Relaxed structures from a DFT study of these cases:
- an O vacancy near the interface of amorphous SiO2 on amorphous InGaZnO4 (model 2)
- an O vacancy with added H near the interface of amorphous SiO2 on amorphous InGaZnO4 (model 2)

They can include metastable forms and reference structures, such as a clean host or a free molecule. Learned potentials proposed many of the starting structures, and made any amorphous part.

A periodic cell (Ga20HIn20O149Si35Zn20, charge +1), relaxed in r2SCAN:
245
Lattice="11 0 0 0 11 0 0 0 26.7144" pbc="T T T"
In 0.071 9.124 0.067
O 3.522 9.079 0.149
Zn 9.012 1.13 0.245
O 6.964 1.473 0.262
Zn 10.587 3.548 0.665
O 6.808 6.714 0.708
H 9.225 7.395 0.816
Zn 5.889 0.038 0.897
O 6.729 9.303 0.941
O 9.7 10.509 1.027
Ga 2.561 10.571 1.135
Zn 2.702 7.595 1.251
O 9.825 7.831 1.44
Zn 2.241 2.659 1.702
O 4.023 6.274 1.688
O 4.253 0.061 1.797
O 9.428 2.375 1.769
O 1.432 9.233 1.815
O 0.852 4.207 2.044
O 8.959 5.244 2.019
O 1.614 0.914 2.154
Zn 10.832 6.237 2.223
In 8.394 9.347 2.355
Zn 10.553 0.771 2.477
In 5.785 6.692 2.585
In 7.992 3.38 2.875
O 1.538 6.862 2.887
O 3.418 3.373 2.978
In 2.925 5.34 3.259
O 7.516 7.676 3.446
O 6.566 2.038 3.47
Ga 4.582 10.277 3.474
Ga 1.6 8.599 3.638
O 8.929 10.923 3.572
O 6.793 5.099 3.675
O 3.515 8.795 3.705
O 6.399 10.199 3.74
Ga 8.546 6.03 3.755
Zn 4.747 2.443 3.998
In 0.177 3.665 3.959
Zn 1.925 0.839 4.263
O 0.175 1.671 4.254
O 10.172 6.649 4.322
O 4.496 6.332 4.415
O 3.872 0.65 4.488
Ga 7.316 0.695 4.545
O 9.221 4.073 4.474
O 0.9 10.041 4.607
O 1.614 4.721 5.129
Zn 10.075 0.135 5.187
Zn 6.891 8.688 5.16
Ga 5.755 5.187 5.351
O 1.783 7.803 5.523
Ga 3.715 7.775 5.458
O 4.565 3.705 5.564
O 8.642 1.402 5.703
O 5.039 9.059 5.952
O 6.655 6.778 6.136
O 8.352 9.585 6.071
Ga 2.802 3.662 6.185
In 0.228 6.378 6.154
O 6.197 0.965 6.258
O 2.381 1.843 6.28
O 7.044 4.254 6.423
In 4.297 0.112 6.524
In 9.062 3.3 6.503
Ga 1.087 9.511 6.458
O 0.003 0.01 6.934
O 3.973 6.701 7.007
O 9.545 5.368 7.11
O 2.7 9.891 7.245
Zn 6.182 2.713 7.291
Ga 7.74 5.839 7.334
Zn 7.898 0.441 7.353
Ga 0.911 1.517 7.423
O 10.945 3.082 7.437
O 10.867 8.34 7.424
Zn 5.555 7.774 7.5
Ga 9.045 8.865 7.586
O 2.822 4.151 7.94
O 8.053 2.314 8.172
O 1.074 6.118 8.188
Ga 2.984 6.011 8.373
O 8.194 7.439 8.376
O 4.425 0.642 8.586
Zn 0.151 4.479 8.8
O 8.378 10.154 8.782
Zn 3.358 2.518 8.88
O 5.41 3.079 9.01
O 5.416 8.772 9.049
O 1.689 1.438 9.087
O 7.211 5.254 9.066
Ga 0.664 7.835 9.226
In 3.533 9.739 9.175
O 2.58 7.761 9.531
O 4.21 5.801 9.792
Ga 8.732 6.177 9.821
Ga 8.61 2.714 9.863
Ga 5.671 4.664 9.921
O 0.506 9.595 10.011
Zn 9.822 10.577 10.051
O 9.975 1.512 10.154
O 9.502 4.391 10.177
O 10.335 7.085 10.232
In 7.021 8.932 10.318
In 5.286 1.353 10.44
Ga 0.706 1.977 10.52
O 1.041 3.822 10.778
O 3.69 2.639 10.852
O 7.355 2.146 11.124
Ga 3.721 7.086 11.131
O 3.487 10.602 11.06
O 7.887 7.112 11.185
O 6.086 10.624 11.307
O 8.717 9.732 11.526
Ga 2.733 3.915 11.649
O 5.912 4.738 11.749
In 1.565 10.109 11.733
Zn 10.563 4.655 11.936
O 5.321 7.876 11.863
O 0.917 1.101 12.1
O 3 5.677 12.219
In 9.658 7.942 12.257
O 2.713 8.259 12.261
In 7.601 0.375 12.478
Zn 6.918 3.385 12.689
O 10.785 6.294 12.842
In 6.696 6.406 12.779
In 4.392 9.646 12.759
Zn 1.48 7.02 13.144
O 0.303 9.065 13.273
O 2.562 3.412 13.412
O 6.156 1.842 13.496
O 8.087 4.733 13.524
O 10.343 3.457 13.61
O 8.999 0.72 13.843
O 8.167 7.575 13.834
O 2.448 10.474 13.791
In 0.944 2.084 13.903
O 5.633 10.468 14.173
In 3.474 5.045 14.257
O 5.28 6.197 14.403
Si 1.139 9.838 14.47
Si 9.172 4.091 14.577
Si 5.61 0.979 14.768
O 0.175 0.054 14.992
O 2.169 6.475 15.039
Si 9.532 10.977 15.143
O 4.15 1.49 15.263
O 8.958 9.495 15.334
O 8.29 3.015 15.414
Si 8.163 8.102 15.363
O 4.02 8.211 15.603
O 1.638 2.44 15.745
Si 5.295 7.212 15.704
O 1.425 8.883 15.73
O 9.842 5.005 15.757
O 6.595 8.128 15.799
O 6.609 1.128 16.047
Si 2.511 7.732 16.021
O 3.87 3.951 16.148
Si 3.159 2.377 16.164
O 9.207 0.789 16.491
Si 7.992 1.848 16.486
O 8.871 7.236 16.509
O 5.085 6.193 16.948
Si 9.372 5.822 17.082
Si 4.631 4.719 17.422
O 2.516 7.446 17.594
O 3.161 1.933 17.707
O 5.886 3.851 17.863
O 8.183 5.066 17.879
O 7.979 2.416 17.994
O 10.517 6.13 18.18
O 0.737 0.769 18.426
Si 7.377 3.816 18.502
O 3.593 4.816 18.629
Si 2.015 1.741 18.827
Si 2.544 7.888 19.149
O 1.395 3.153 19.309
O 9.818 9.777 19.275
O 2.945 9.435 19.365
Si 10.833 0.035 19.57
Si 10.83 6.53 19.725
O 1.105 7.513 19.755
O 2.87 1.024 20.015
O 3.624 7.039 19.981
O 7.352 3.833 20.111
Si 3.771 5.448 20.119
O 9.936 1.131 20.385
O 0.112 5.14 20.53
O 9.678 7.418 20.46
Si 2.526 10.521 20.502
Si 9.277 8.98 20.629
O 0.93 10.442 20.618
Si 1.252 3.991 20.684
O 5.244 5.236 20.661
O 2.65 4.743 21.036
O 7.691 9.036 21.011
Si 6.484 4.474 21.319
Si 9.398 0.583 21.821
O 0.981 2.899 21.846
O 7.776 0.538 21.936
O 9.812 9.969 21.867
O 3.151 10.249 21.944
O 7.363 5.559 22.099
O 5.863 3.323 22.27
O 5.66 9.89 22.34
Si 7.25 10.011 22.26
O 10.036 1.507 22.98
Si 4.346 10.565 22.96
O 4.62 1.144 23.122
Si 0.434 2.294 23.223
O 9.496 4.96 23.439
Si 8.181 5.925 23.438
O 8.837 7.415 23.387
Si 5.19 2.586 23.514
O 7.836 9.723 23.762
O 1.382 1.271 24.075
O 3.916 3.389 24.176
O 0.38 3.499 24.288
O 0.797 6.021 24.391
Si 8.884 8.665 24.418
O 3.969 9.934 24.399
Si 10.638 4.893 24.555
O 6.327 2.476 24.68
O 7.298 5.701 24.745
O 3.105 7.41 24.81
O 10.32 9.191 24.877
Si 1.979 6.408 25.425
Si 3.998 8.654 25.38
O 5.552 8.184 25.495
Si 1.207 1.321 25.694
Si 3.457 3.58 25.709
O 8.207 8.169 25.839
O 2.739 5.011 25.915
O 9.99 4.875 26.069
O 10.785 1.843 26.271
O 2.376 2.429 26.29
Si 6.351 2.835 26.262
O 1.555 10.855 26.285
Si 6.762 8.081 26.535
O 4.789 3.258 26.643
In 7.835 4.987 26.598
O 1.264 7.158 26.673

A periodic cell (Ga20HIn20O149Si35Zn20, charge +1), relaxed in r2SCAN:
245
Lattice="11 0 0 0 11 0 0 0 26.7144" pbc="T T T"
In 7.753 5.147 0.084
O 3.489 9.059 0.135
In 10.948 9.123 0.129
Zn 9.039 1.223 0.234
O 7.015 1.578 0.301
Zn 10.718 3.55 0.706
O 6.674 6.835 0.741
Zn 5.963 0.171 1.035
O 6.781 9.43 0.96
O 9.71 10.632 1.02
Ga 2.567 10.544 1.109
Zn 2.597 7.554 1.196
O 9.817 7.965 1.487
O 3.933 6.274 1.676
O 4.257 0.057 1.792
O 9.477 2.454 1.779
Zn 2.353 2.573 1.751
O 1.458 9.191 1.786
O 8.908 5.261 2.014
O 0.993 4.11 2.059
O 1.64 0.87 2.172
In 8.463 9.29 2.341
Zn 10.637 6.575 2.43
Zn 10.556 0.765 2.473
In 5.665 6.733 2.624
O 3.544 3.378 2.946
In 7.96 3.362 2.869
O 1.467 6.85 2.915
In 2.837 5.287 3.205
O 6.56 1.986 3.434
O 7.421 7.66 3.467
Ga 4.551 10.275 3.473
Ga 1.611 8.603 3.624
O 8.901 10.893 3.576
O 6.715 5.07 3.656
O 3.517 8.769 3.711
Ga 8.421 6.021 3.791
O 6.353 10.19 3.773
In 0.123 3.651 3.904
Zn 4.766 2.417 4.051
O 0.145 1.657 4.232
Zn 1.903 0.832 4.293
O 4.418 6.285 4.42
O 10.029 6.685 4.4
O 3.851 0.637 4.506
Ga 7.311 0.657 4.538
O 9.182 4.079 4.459
O 0.896 10.028 4.603
O 1.56 4.691 5.112
Zn 10.058 0.127 5.174
Zn 6.853 8.684 5.157
Ga 5.7 5.161 5.356
Ga 3.681 7.737 5.471
O 1.753 7.786 5.531
O 4.536 3.669 5.612
O 8.625 1.394 5.693
O 5.004 9.021 5.976
O 6.617 6.745 6.13
O 8.301 9.585 6.091
Ga 2.751 3.645 6.183
In 0.196 6.362 6.165
O 6.178 0.955 6.255
O 2.327 1.829 6.265
O 7.022 4.232 6.407
In 4.295 0.07 6.529
In 9.04 3.284 6.497
Ga 1.065 9.492 6.455
O 10.974 10.989 6.925
O 3.953 6.665 7.018
O 9.521 5.343 7.115
Zn 7.878 0.423 7.346
Zn 6.153 2.698 7.287
Ga 7.712 5.814 7.326
O 2.671 9.882 7.254
Ga 0.88 1.495 7.428
O 10.841 8.327 7.427
O 10.91 3.057 7.453
Zn 5.535 7.745 7.512
Ga 9.018 8.85 7.586
O 2.773 4.127 7.944
O 8.031 2.295 8.169
O 1.05 6.107 8.194
Ga 2.958 5.984 8.382
O 8.168 7.418 8.363
O 4.408 0.625 8.585
Zn 0.134 4.461 8.799
O 8.362 10.137 8.792
Zn 3.338 2.5 8.878
O 5.387 3.066 9.009
O 1.669 1.418 9.088
O 7.191 5.234 9.064
O 5.394 8.752 9.058
Ga 0.647 7.826 9.227
In 3.513 9.724 9.178
O 2.563 7.745 9.536
O 4.186 5.779 9.8
Ga 8.712 6.165 9.812
Ga 8.598 2.703 9.853
Ga 5.654 4.648 9.923
O 0.497 9.584 10.02
Zn 9.812 10.566 10.048
O 9.962 1.501 10.162
O 9.488 4.382 10.175
O 10.312 7.079 10.227
In 7.007 8.928 10.32
In 5.27 1.339 10.439
Ga 0.695 1.967 10.524
O 1.032 3.813 10.781
O 3.671 2.624 10.852
O 7.343 2.141 11.117
Ga 3.711 7.08 11.133
O 3.482 10.593 11.063
O 7.874 7.105 11.179
O 6.081 10.619 11.315
O 8.711 9.725 11.531
Ga 2.726 3.91 11.649
In 1.56 10.103 11.74
O 5.901 4.73 11.752
Zn 10.555 4.652 11.93
O 5.312 7.867 11.868
O 0.912 1.094 12.105
O 2.99 5.673 12.223
In 9.653 7.935 12.25
O 2.708 8.256 12.266
In 7.609 0.377 12.47
Zn 6.92 3.381 12.682
O 10.782 6.29 12.836
In 6.692 6.4 12.776
In 4.391 9.643 12.765
Zn 1.473 7.021 13.151
O 0.302 9.056 13.286
O 2.568 3.408 13.415
O 6.175 1.834 13.496
O 8.091 4.729 13.517
O 10.346 3.454 13.607
O 9.006 0.734 13.837
O 8.168 7.569 13.831
O 2.448 10.471 13.796
In 0.948 2.083 13.905
O 5.633 10.465 14.183
In 3.474 5.047 14.256
O 5.284 6.192 14.406
Si 1.14 9.835 14.477
Si 9.178 4.093 14.571
Si 5.621 0.978 14.768
O 0.177 0.053 14.996
O 2.173 6.477 15.046
Si 9.532 10.986 15.137
O 4.158 1.501 15.242
O 8.948 9.508 15.319
O 8.296 3.027 15.421
Si 8.173 8.105 15.356
O 4.03 8.21 15.603
O 1.647 2.446 15.746
O 9.856 5.015 15.742
Si 5.304 7.21 15.705
O 1.435 8.886 15.742
O 6.608 8.118 15.806
Si 2.522 7.734 16.026
O 6.611 1.141 16.055
Si 3.172 2.382 16.152
O 3.883 3.956 16.153
O 9.208 0.794 16.49
Si 7.997 1.859 16.492
O 8.908 7.255 16.499
O 5.096 6.195 16.952
Si 9.395 5.835 17.066
Si 4.65 4.72 17.424
O 2.538 7.447 17.6
O 3.188 1.92 17.689
O 5.909 3.859 17.87
O 8.198 5.086 17.856
O 7.998 2.433 18
O 10.54 6.125 18.173
O 0.76 0.758 18.412
Si 7.404 3.84 18.498
O 3.629 4.814 18.646
Si 2.037 1.735 18.802
Si 2.566 7.886 19.155
O 1.421 3.155 19.27
O 9.854 9.757 19.265
O 2.969 9.432 19.375
Si 10.857 0.025 19.558
Si 10.855 6.522 19.718
O 1.125 7.51 19.756
O 2.893 1.032 19.996
O 3.64 7.036 19.994
O 7.401 3.898 20.109
Si 3.804 5.447 20.135
O 9.946 1.12 20.36
O 0.143 5.128 20.522
O 9.7 7.402 20.46
Si 2.552 10.534 20.497
Si 9.301 8.968 20.618
O 0.956 10.454 20.617
Si 1.284 3.976 20.655
O 5.272 5.257 20.703
O 2.678 4.724 21.035
O 7.714 9.021 20.997
Si 6.527 4.495 21.335
Si 9.407 0.575 21.796
O 1.01 2.861 21.798
O 9.833 9.965 21.85
O 7.784 0.527 21.903
O 3.185 10.296 21.941
O 7.386 5.552 22.18
Si 7.266 9.998 22.243
O 5.931 3.308 22.252
O 5.678 9.846 22.339
O 10.052 1.505 22.951
Si 4.388 10.574 22.957
O 4.747 1.133 23.125
Si 0.468 2.259 23.179
O 9.583 4.994 23.43
O 8.868 7.427 23.413
Si 5.278 2.587 23.513
Si 8.243 5.934 23.489
O 7.866 9.742 23.74
O 1.395 1.253 24.063
O 3.976 3.359 24.149
O 1.018 6.043 24.148
O 0.45 3.5 24.217
Si 10.851 4.957 24.371
Si 8.893 8.691 24.436
O 3.958 9.991 24.398
O 6.412 2.55 24.691
O 7.449 5.666 24.84
O 3.231 7.432 24.77
O 10.336 9.205 24.885
Si 2.108 6.412 25.305
Si 4.039 8.715 25.379
O 5.605 8.327 25.494
Si 1.229 1.336 25.687
Si 3.501 3.561 25.676
O 2.802 5.006 25.824
O 8.198 8.214 25.84
O 10.405 5.099 26.027
O 10.816 1.943 26.232
O 2.422 2.423 26.261
Si 6.396 2.915 26.273
O 1.527 10.878 26.298
H 10.891 5.889 26.404
O 1.236 7.049 26.526
O 4.822 3.284 26.63
Si 6.78 8.207 26.576

A periodic cell (Ga20HIn20O149Si35Zn20, charge +3), relaxed in HSE06:
245
Lattice="11 0 0 0 11 0 0 0 26.7144" pbc="T T T"
Si 6.55 8.772 0.017
O 7.196 1.968 0.067
O 1.595 6.459 0.066
In 10.843 9.48 0.239
Zn 9.072 1.544 0.3
In 8.971 6.659 0.29
H 1.428 5.69 0.643
O 7.069 7.421 0.814
Zn 10.467 3.932 0.936
O 6.637 9.934 1.147
Ga 2.485 10.688 1.142
O 9.589 10.867 1.093
Zn 6.052 0.874 1.349
Zn 2.775 7.727 1.308
O 9.801 8.194 1.522
O 4.241 0.11 1.713
Zn 2.363 2.747 1.682
O 4.149 6.425 1.678
O 1.365 9.346 1.869
O 9.427 2.644 1.991
O 1.093 4.288 2.007
O 9.353 5.622 2.09
O 1.641 1.045 2.171
Zn 10.579 0.967 2.505
In 8.299 9.466 2.454
In 5.914 6.729 2.579
Zn 10.812 6.926 2.654
O 3.68 3.515 2.784
O 1.671 7.01 2.913
O 6.463 1.822 3.18
In 3.036 5.41 3.222
In 8.046 3.2 3.407
Ga 4.586 10.361 3.397
O 7.54 7.707 3.542
O 6.924 5.09 3.659
Ga 1.693 8.77 3.715
O 3.574 8.867 3.683
O 8.896 10.951 3.71
In 0.293 3.835 3.895
Ga 8.639 6.106 3.852
O 6.355 10.155 3.864
Zn 4.737 2.486 3.98
O 0.199 1.849 4.241
Zn 1.944 0.958 4.338
O 4.586 6.407 4.391
O 3.914 0.705 4.494
O 9.417 4.411 4.515
O 10.13 7.026 4.525
Ga 7.246 0.643 4.605
O 0.971 10.199 4.651
O 1.774 4.8 5.027
Zn 10.026 0.471 5.207
O 8.491 1.978 5.174
Zn 6.866 8.731 5.279
Ga 5.801 5.274 5.356
O 4.641 3.758 5.529
Ga 3.74 7.815 5.473
O 1.82 7.936 5.553
O 4.987 9.11 6.062
O 2.39 1.959 6.243
Ga 2.871 3.768 6.177
O 6.656 6.858 6.17
O 6.244 1.017 6.262
In 0.212 6.585 6.268
O 8.207 9.83 6.255
O 7.102 4.352 6.411
In 4.306 0.149 6.54
Ga 1.057 9.691 6.492
In 9.125 3.454 6.553
O 10.942 0.219 6.884
O 3.988 6.705 6.985
O 9.555 5.49 7.139
Zn 6.237 2.82 7.283
O 2.636 10.086 7.32
Ga 0.951 1.652 7.436
O 10.979 3.209 7.447
Ga 7.757 5.949 7.367
O 10.858 8.51 7.457
Zn 7.695 0.408 7.559
Zn 5.509 7.801 7.589
Ga 9.024 8.987 7.679
O 2.862 4.238 7.928
O 8.124 2.295 8.105
O 1.081 6.205 8.193
Ga 2.991 6.101 8.391
O 8.199 7.52 8.39
O 4.51 0.679 8.586
Zn 3.406 2.622 8.904
Zn 0.185 4.564 8.877
O 8.346 10.188 8.943
O 5.455 3.143 8.995
O 1.732 1.55 9.081
O 7.226 5.324 9.065
O 5.413 8.818 9.125
In 3.548 9.812 9.21
Ga 0.678 7.936 9.287
O 2.586 7.834 9.506
O 4.248 5.895 9.784
Ga 8.634 2.717 9.854
Ga 5.688 4.724 9.928
Ga 8.741 6.228 9.851
O 0.502 9.666 10.085
O 10.014 1.548 10.152
O 9.499 4.414 10.166
O 10.332 7.146 10.22
Zn 9.795 10.614 10.215
In 6.986 8.947 10.444
In 5.309 1.394 10.462
Ga 0.739 2.005 10.541
O 1.062 3.854 10.793
O 3.763 2.732 10.855
O 7.363 2.147 11.095
O 3.487 10.656 11.088
Ga 3.78 7.119 11.174
O 7.901 7.13 11.233
O 6.076 10.675 11.361
O 8.688 9.74 11.642
Ga 2.747 3.947 11.683
O 5.946 4.788 11.745
In 1.585 10.143 11.795
O 5.364 7.918 11.928
Zn 10.55 4.647 11.971
O 0.952 1.143 12.125
O 3.062 5.698 12.237
O 2.75 8.296 12.246
In 9.657 7.957 12.329
In 7.562 0.375 12.588
Zn 6.916 3.396 12.656
O 10.813 6.318 12.79
In 6.722 6.41 12.842
In 4.399 9.697 12.793
Zn 1.51 7.035 13.127
O 0.332 9.063 13.309
O 2.57 3.444 13.435
O 6.193 1.878 13.544
O 8.092 4.702 13.524
O 10.338 3.431 13.611
O 2.45 10.475 13.832
O 8.995 0.722 13.908
In 0.964 2.108 13.94
O 8.19 7.556 13.902
O 5.666 10.517 14.192
In 3.504 5.043 14.298
O 5.305 6.18 14.464
Si 1.144 9.836 14.521
Si 9.166 4.061 14.578
Si 5.638 1.019 14.817
O 0.172 0.043 15.041
O 2.186 6.484 14.977
Si 9.529 10.984 15.209
O 4.169 1.523 15.271
Si 8.185 8.097 15.429
O 8.946 9.504 15.384
O 8.317 3.02 15.479
O 9.843 5.025 15.695
O 4.035 8.179 15.67
O 1.671 2.449 15.77
Si 5.315 7.189 15.774
O 1.454 8.871 15.767
O 6.62 8.095 15.869
Si 2.514 7.691 16.015
O 6.612 1.174 16.112
Si 3.183 2.382 16.202
O 3.889 3.954 16.218
O 9.199 0.793 16.56
Si 8.002 1.873 16.567
O 8.936 7.248 16.561
Si 9.418 5.797 17.047
O 5.096 6.178 17.017
Si 4.651 4.708 17.497
O 2.465 7.242 17.547
O 3.205 1.894 17.727
O 8.235 5.083 17.888
O 5.923 3.878 17.957
O 7.997 2.458 18.078
O 10.646 5.969 18.075
O 0.778 0.746 18.427
Si 7.42 3.879 18.569
O 3.643 4.756 18.734
Si 2.092 1.648 18.859
O 9.979 9.626 19.041
Si 2.504 7.758 19.071
O 2.804 9.335 19.131
O 1.499 3.037 19.413
Si 10.858 10.94 19.494
Si 10.855 6.363 19.626
O 1.107 7.359 19.754
O 2.96 0.85 19.988
O 3.618 7.019 19.967
O 7.396 4.039 20.193
Si 3.753 5.438 20.201
O 9.628 7.23 20.237
O 9.792 0.89 20.308
Si 9.31 8.805 20.297
Si 2.528 10.343 20.369
O 0.074 5.004 20.488
O 7.691 8.909 20.528
O 0.944 10.424 20.601
Si 1.254 3.924 20.726
O 5.19 5.272 20.87
O 2.605 4.746 21.105
Si 6.358 4.33 21.399
O 9.834 9.663 21.617
Si 9.367 0.24 21.738
O 3.231 9.767 21.689
O 0.891 2.893 21.919
O 5.724 2.942 21.913
Si 7.307 9.47 22.006
O 7.785 0.041 22.098
O 5.747 9.308 22.339
O 4.699 0.675 22.628
O 6.952 5.109 22.705
Si 4.404 10.111 22.711
O 10.033 1.157 22.885
Si 5.165 2.092 23.14
O 8.11 8.572 23.124
Si 0.191 2.24 23.19
O 9.315 5.483 23.624
O 3.894 2.808 23.892
O 10.615 3.42 24.119
Si 7.764 5.334 24.055
O 1.226 1.482 24.187
O 3.914 9.756 24.213
O 6.318 1.961 24.283
O 0.901 5.765 24.309
Si 10.518 4.952 24.541
Si 8.367 8.231 24.641
O 3.035 7.34 24.788
O 7.633 6.743 24.913
O 7.388 4.189 25.177
Si 2.162 6.087 25.254
Si 3.637 3.287 25.398
O 3.05 4.769 25.427
O 9.804 8.132 25.44
Si 3.775 8.672 25.374
Si 6.529 2.861 25.6
O 7.557 9.275 25.575
Si 1.144 1.516 25.794
O 5.218 8.316 25.986
O 10.074 5.098 26.116
O 5.051 3.253 26.193
O 2.551 2.349 26.26
O 1.27 10.992 26.341
O 10.881 2.229 26.478
O 2.97 9.152 26.677

A periodic cell (Ga20HIn20O149Si35Zn20, charge +3), relaxed in HSE06:
245
Lattice="11 0 0 0 11 0 0 0 26.7144" pbc="T T T"
O 3.232 9.107 0.016
O 7.221 1.972 0.083
In 10.903 9.34 0.118
Zn 9.113 1.395 0.237
In 8.752 6.434 0.336
Zn 10.696 3.734 0.8
O 6.9 7.352 0.791
O 9.66 10.724 1.018
O 6.64 9.913 1.119
Ga 2.537 10.621 1.116
Zn 2.708 7.653 1.262
Zn 6.065 0.85 1.365
O 9.761 7.981 1.371
O 4.261 0.154 1.735
O 4.062 6.361 1.659
Zn 2.38 2.637 1.78
O 9.474 2.573 1.839
O 1.384 9.251 1.772
O 1.058 4.173 2.126
O 9.039 5.424 2.118
O 1.634 0.938 2.155
In 8.338 9.438 2.381
Zn 10.567 0.872 2.504
In 5.781 6.781 2.61
Zn 10.717 6.804 2.628
O 3.706 3.482 2.787
In 7.986 3.449 2.928
O 1.578 6.95 2.889
O 6.558 1.935 3.18
In 2.934 5.342 3.189
Ga 4.587 10.367 3.412
O 7.5 7.732 3.491
O 6.792 5.13 3.649
O 3.572 8.856 3.635
O 8.934 10.969 3.582
Ga 1.692 8.706 3.663
O 6.375 10.249 3.831
Ga 8.489 6.085 3.932
Zn 4.752 2.474 4.032
In 0.183 3.736 3.968
O 0.173 1.747 4.232
Zn 1.924 0.904 4.368
O 4.49 6.379 4.383
O 3.894 0.699 4.5
O 9.227 4.209 4.464
O 10.08 6.847 4.478
Ga 7.31 0.728 4.555
O 0.948 10.11 4.621
O 1.645 4.78 5.077
Zn 10.061 0.244 5.206
Zn 6.886 8.759 5.223
Ga 5.714 5.248 5.381
O 4.543 3.765 5.524
Ga 3.732 7.787 5.479
O 1.821 7.871 5.519
O 8.619 1.558 5.617
O 5.02 9.076 5.995
O 6.666 6.818 6.107
O 8.332 9.708 6.125
O 6.199 1.056 6.214
O 2.336 1.935 6.235
Ga 2.793 3.741 6.196
In 0.238 6.483 6.246
O 7.033 4.307 6.407
In 4.35 0.118 6.542
In 9.074 3.384 6.539
Ga 1.102 9.6 6.486
O 0.014 0.106 6.91
O 9.527 5.438 7.038
O 4.013 6.688 6.998
Zn 6.221 2.769 7.337
Ga 7.741 5.899 7.337
O 2.709 9.98 7.271
Zn 7.925 0.498 7.358
Ga 0.915 1.606 7.44
O 10.951 3.17 7.443
O 10.884 8.424 7.429
Zn 5.551 7.799 7.551
Ga 9.046 8.935 7.625
O 2.841 4.215 7.945
O 8.087 2.355 8.171
O 1.078 6.162 8.204
O 8.198 7.484 8.346
Ga 2.996 6.081 8.4
O 4.464 0.684 8.588
O 8.394 10.213 8.811
Zn 3.38 2.589 8.912
Zn 0.206 4.506 8.882
O 5.428 3.136 9.033
O 1.703 1.526 9.085
O 7.215 5.316 9.056
O 5.428 8.828 9.082
In 3.547 9.794 9.207
Ga 0.674 7.913 9.269
O 2.583 7.813 9.504
O 4.241 5.882 9.798
Ga 8.725 6.236 9.837
Ga 8.63 2.741 9.888
Ga 5.687 4.725 9.939
O 0.515 9.657 10.055
Zn 9.805 10.611 10.119
O 10 1.552 10.165
O 9.499 4.436 10.175
O 10.309 7.167 10.211
In 6.981 8.976 10.413
In 5.303 1.398 10.458
Ga 0.729 1.994 10.553
O 1.052 3.846 10.8
O 3.722 2.691 10.872
O 7.363 2.17 11.131
O 3.481 10.629 11.086
Ga 3.757 7.115 11.18
O 7.878 7.151 11.21
O 6.077 10.688 11.355
O 8.688 9.765 11.572
Ga 2.74 3.938 11.688
O 5.942 4.796 11.756
In 1.571 10.136 11.784
O 5.339 7.929 11.918
Zn 10.54 4.66 11.971
O 0.944 1.136 12.136
O 3.045 5.692 12.24
In 9.645 7.979 12.294
O 2.724 8.288 12.254
In 7.588 0.411 12.546
Zn 6.903 3.413 12.694
O 10.788 6.336 12.786
In 6.709 6.435 12.831
In 4.383 9.699 12.802
Zn 1.486 7.035 13.134
O 0.304 9.083 13.301
O 2.563 3.447 13.445
O 8.084 4.73 13.545
O 6.196 1.873 13.551
O 10.328 3.446 13.619
O 2.436 10.475 13.829
O 8.989 0.73 13.904
In 0.952 2.115 13.943
O 8.174 7.599 13.877
O 5.628 10.518 14.213
In 3.493 5.052 14.299
O 5.293 6.192 14.46
Si 1.126 9.845 14.514
Si 9.162 4.081 14.591
Si 5.63 1.022 14.823
O 0.163 0.054 15.048
O 2.17 6.486 14.986
Si 9.518 0.002 15.212
O 4.168 1.553 15.279
Si 8.173 8.118 15.412
O 8.931 9.526 15.395
O 8.304 3.042 15.488
O 9.852 5.029 15.717
O 4.019 8.187 15.668
O 1.658 2.464 15.773
Si 5.303 7.202 15.768
O 1.433 8.873 15.758
O 6.609 8.107 15.857
Si 2.499 7.7 16.014
O 6.605 1.185 16.122
Si 3.172 2.402 16.204
O 3.87 3.979 16.238
O 8.926 7.26 16.535
O 9.193 0.818 16.561
Si 7.992 1.893 16.576
O 5.094 6.197 17.019
Si 9.411 5.822 17.051
Si 4.651 4.73 17.506
O 2.454 7.267 17.554
O 3.182 1.912 17.73
O 8.223 5.112 17.89
O 5.923 3.892 17.958
O 7.995 2.483 18.09
O 10.616 6.02 18.104
O 0.735 0.802 18.463
Si 7.415 3.907 18.574
O 3.679 4.791 18.771
Si 2.064 1.699 18.861
Si 2.492 7.8 19.071
O 2.785 9.38 19.121
O 9.94 9.677 19.105
O 1.499 3.106 19.399
Si 10.834 10.985 19.538
Si 10.842 6.413 19.652
O 1.095 7.411 19.761
O 2.928 0.904 19.993
O 3.609 7.069 19.973
O 7.39 4.104 20.2
Si 3.772 5.494 20.227
O 9.623 7.276 20.291
O 9.787 0.929 20.383
Si 9.297 8.85 20.37
Si 2.517 10.389 20.36
O 0.084 5.056 20.513
O 7.68 8.962 20.622
O 0.935 10.453 20.62
Si 1.268 3.973 20.728
O 5.203 5.365 20.932
O 2.62 4.79 21.12
Si 6.38 4.412 21.425
O 9.838 9.695 21.696
O 3.254 9.832 21.666
Si 9.389 0.279 21.82
O 0.917 2.913 21.903
O 5.745 3.026 21.942
Si 7.298 9.531 22.098
O 7.813 0.09 22.209
O 5.734 9.427 22.422
O 4.648 0.795 22.651
Si 4.369 10.223 22.73
O 7.011 5.161 22.752
O 10.075 1.211 22.949
Si 0.299 2.238 23.204
Si 5.157 2.196 23.166
O 8.052 8.596 23.217
O 9.42 5.36 23.607
O 3.923 2.962 23.928
O 1.351 1.419 24.13
Si 7.881 5.318 24.073
O 10.852 3.424 24.203
O 1.018 5.809 24.175
O 3.808 9.883 24.209
O 6.322 2.034 24.301
Si 10.677 4.968 24.522
O 3.236 7.362 24.717
Si 8.617 8.267 24.655
O 7.923 6.727 24.987
O 10.147 8.273 25.148
O 7.47 4.221 25.243
Si 2.243 6.195 25.151
Si 3.894 8.737 25.32
Si 3.655 3.376 25.455
O 3.024 4.845 25.543
Si 6.554 2.897 25.635
Si 1.267 1.429 25.742
O 5.447 8.495 25.657
O 7.899 9.171 25.79
O 10.313 5.176 26.141
O 5.092 3.344 26.226
O 2.6 2.356 26.252
O 1.417 10.908 26.28
O 10.948 2.079 26.403
O 1.496 6.766 26.529
H 0.696 6.231 26.684
Si 6.624 8.761 26.693
